Relaxed surfaces of BiGeSbO6 (P312)

Miller indices refer to the conventional cell with roughly a = 5.1 Å, c = 5.0 Å. A slab's termination, or an adsorbate's site, needn't be the most stable one. Unless it was free, the lattice is the bulk crystal's, which may come from another functional.

A (0001) slab (6 Bi, 6 Ge, 36 O and 6 Sb atoms), relaxed in r2SCAN:
54
Lattice="5.1385 0 0 0 8.9001 0 0 0 29.5092" pbc="T T F"
Bi 0.009 8.898 7.614
O 1.499 2.698 8.641
O 1.604 6.298 8.607
O 4.141 7.365 8.646
O 1.844 8.882 8.635
O 4.215 1.557 8.666
O 4.506 4.361 8.691
Ge 0.04 3.014 9.721
Sb 0.022 5.883 9.666
Sb 2.526 1.532 9.772
Ge 2.506 7.379 9.772
O 3.49 6.136 10.741
O 3.17 8.839 10.745
O 3.603 2.809 10.786
O 0.715 4.414 10.844
O 0.949 7.262 10.831
O 0.888 1.673 10.868
Bi 2.564 4.474 12.232
Bi 0.006 8.884 12.261
O 1.901 8.853 13.65
O 4.238 1.687 13.679
O 1.583 2.845 13.695
O 4.492 4.392 13.718
O 1.649 6.125 13.69
O 4.122 7.245 13.676
Sb 2.577 1.484 14.738
Ge 2.563 7.415 14.748
Ge 0.006 2.965 14.761
Sb 5.131 5.934 14.772
O 0.92 1.675 15.819
O 3.586 2.795 15.834
O 3.47 6.137 15.83
O 0.986 7.295 15.814
O 3.216 8.842 15.791
O 0.668 4.403 15.86
Bi 2.563 4.434 17.248
Bi 0.006 0.024 17.277
O 1.681 6.123 18.641
O 1.621 2.812 18.678
O 4.105 7.259 18.724
O 1.855 8.864 18.666
O 4.218 1.686 18.769
O 4.537 4.389 18.764
Ge 0.063 2.929 19.737
Sb 0.044 5.982 19.737
Sb 2.547 1.433 19.843
Ge 2.529 7.464 19.788
O 3.493 6.007 20.843
O 3.202 8.811 20.818
O 0.966 1.848 20.903
O 3.567 2.915 20.863
O 0.725 4.432 20.874
O 1.07 7.148 20.868
Bi 2.561 4.448 21.895

A (0001) slab (3 Bi, 3 Ge, 18 O and 3 Sb atoms), relaxed in r2SCAN with the first 9 atoms held:
27
Lattice="5.1385 0 0 -2.5692 4.45 0 0 0 28.0706" pbc="T T F"
Bi 0 0 12.246
O -0.91 1.681 13.685
O 1.568 2.821 13.685
O -0.658 4.398 13.685
Sb 2.569 1.483 14.755
Ge 0 2.967 14.755
O 0.91 1.681 15.824
O -1.568 2.821 15.824
O 0.658 4.398 15.824
Bi 0 0 7.157
O -0.873 1.624 8.489
O 1.599 2.882 8.489
O -0.726 4.394 8.489
Sb 2.569 1.483 9.588
Ge 0 2.967 9.629
O 0.921 1.699 10.625
O -1.558 2.803 10.625
O 0.637 4.398 10.625
Bi 0 0 17.483
O -0.926 1.66 18.521
O 1.594 2.818 18.521
O -0.668 4.422 18.521
Sb 2.569 1.483 19.766
Ge 0 2.967 19.776
O 0.872 1.648 20.621
O -1.578 2.871 20.621
O 0.706 4.381 20.621

A (10-11) slab (4 Bi, 4 Ge, 24 O and 4 Sb atoms), relaxed in r2SCAN with the first 15 atoms held:
36
Lattice="5.1385 0 0 2.5692 6.7058 0 0 0 26.7194" pbc="T T F"
O 3.227 6.394 10.799
Ge 2.569 4.645 11.16
O 1.659 2.991 11.412
Bi 2.569 0.8 11.715
O 6.139 5.348 11.979
Sb 5.138 3.66 12.27
O 4.48 1.841 12.709
O 3.479 4.592 12.831
O 1.568 0.795 13.888
O 5.797 3.441 14.128
Ge 5.138 1.691 14.489
O 4.228 0.038 14.741
Bi 2.569 4.552 15.044
O 3.57 2.395 15.308
Sb 2.569 0.707 15.599
O 4.007 0.096 7.336
O 3.127 2.653 7.608
O 4.204 6.107 8.032
Ge 2.61 1.022 8.085
Bi 4.879 3.605 8.38
O 0.895 1.666 8.724
Sb 2.528 6.583 8.913
O 1.926 4.776 9.411
O 3.484 0.858 9.703
O 4.158 3.723 10.53
O 4.436 5.625 16.106
O 0.897 1.655 16.237
O 6.683 4.554 17.09
O 3.233 0.526 17.454
Ge 5.163 5.504 17.877
O 4.29 3.766 18.119
Bi 5.307 1.656 18.329
O 3.589 6.079 18.716
Sb 2.517 4.389 18.757
O 1.956 2.639 19.251
O 6.15 5.391 19.442

A (11-22) slab (6 Bi, 6 Ge, 36 O and 6 Sb atoms), relaxed in r2SCAN:
54
Lattice="7.1811 0 0 0 8.9001 0 0 0 24.0449" pbc="T T F"
O 6.427 8.829 6.947
O 5.739 6.359 7.401
O 5.643 2.564 7.49
O 1.418 2.817 7.484
O 1.37 6.244 7.536
Sb 0.089 1.513 7.743
Ge 0.064 7.382 7.744
Bi 3.538 8.884 7.763
O 1.418 0.014 8.073
O 4.028 4.388 8.89
Bi 1.614 4.56 8.954
O 3.803 1.556 9.18
Ge 5.231 2.947 9.235
Sb 5.24 5.931 9.216
O 3.772 7.352 9.222
O 6.465 4.388 9.519
O 6.722 7.325 9.508
O 6.659 1.595 9.584
O 2.174 8.825 10.885
O 1.916 2.769 11.034
O 2.013 6.152 10.956
O 4.831 2.809 11.066
O 4.795 6.132 11.133
Sb 3.375 1.468 11.17
Ge 3.402 7.411 11.183
Bi 7.001 8.892 11.245
O 4.62 8.845 11.42
O 0.377 4.395 12.625
Bi 5.178 4.442 12.8
O 0.202 1.682 12.912
Ge 1.596 2.961 12.862
Sb 1.622 5.918 12.874
O 3.082 7.219 13.01
O 0.167 7.259 12.979
O 2.985 1.702 13.089
O 2.824 4.375 13.16
O 5.457 2.875 14.537
O 5.52 6.045 14.461
O 5.713 8.838 14.526
Sb 6.938 1.481 14.829
O 1.225 2.901 14.823
Ge 6.947 7.397 14.81
O 1.195 6.006 14.865
Bi 3.384 0.11 15.091
O 0.97 8.839 15.155
O 3.579 4.464 15.972
Ge 4.934 2.932 16.301
Bi 1.459 4.434 16.282
Sb 4.909 5.963 16.302
O 3.627 1.794 16.509
O 6.44 1.909 16.644
O 6.535 7.014 16.555
O 3.579 7.267 16.561
O 5.752 4.379 17.097

A (2-1-12) slab (6 Bi, 6 Ge, 36 O and 6 Sb atoms), relaxed in r2SCAN:
54
Lattice="7.1811 0 0 0 8.9001 0 0 0 25.8841" pbc="T T F"
O 1.551 4.512 7.397
O 3.661 2.818 8.246
O 3.567 6.098 8.263
Bi 4.985 4.524 8.523
Sb 1.792 3.041 8.623
Ge 1.857 5.831 8.681
O 0.012 6.126 8.722
O 7.044 2.742 8.81
O 6.657 0.048 9.005
O 1.772 1.509 9.854
O 2.028 4.474 9.94
O 1.864 7.28 9.903
Ge 7.029 1.436 10.134
Sb 7.063 7.45 10.153
Bi 3.518 8.859 10.323
O 5.18 1.637 10.584
O 5.127 7.207 10.649
O 4.988 4.507 10.82
O 0.193 0.055 11.413
O 7.178 2.748 11.623
O 7.099 6.108 11.681
Sb 5.261 2.943 12.035
Ge 5.261 5.968 12.045
Bi 1.567 4.449 12.196
O 3.321 2.784 12.437
O 3.396 6.056 12.389
O 3.141 0.035 12.567
O 5.533 4.486 13.317
O 5.353 7.234 13.447
O 5.278 1.606 13.495
Bi 7.107 8.899 13.688
Ge 3.413 1.518 13.839
Sb 3.414 7.393 13.849
O 1.576 1.658 14.203
O 1.496 7.198 14.261
O 1.3 4.505 14.471
O 3.686 0.057 15.064
O 3.547 2.757 15.235
O 3.494 6.087 15.301
Bi 5.156 4.409 15.561
Sb 1.612 3 15.732
Ge 1.646 5.886 15.75
O 6.646 0.024 15.944
O 6.81 2.83 15.981
O 6.902 5.959 16.03
O 2.017 4.498 16.879
O 1.631 7.192 17.074
Ge 6.817 1.381 17.203
O 1.481 1.676 17.162
Sb 6.882 7.491 17.261
Bi 3.689 0.074 17.361
O 5.107 1.648 17.621
O 5.013 7.268 17.638
O 7.123 0.062 18.487
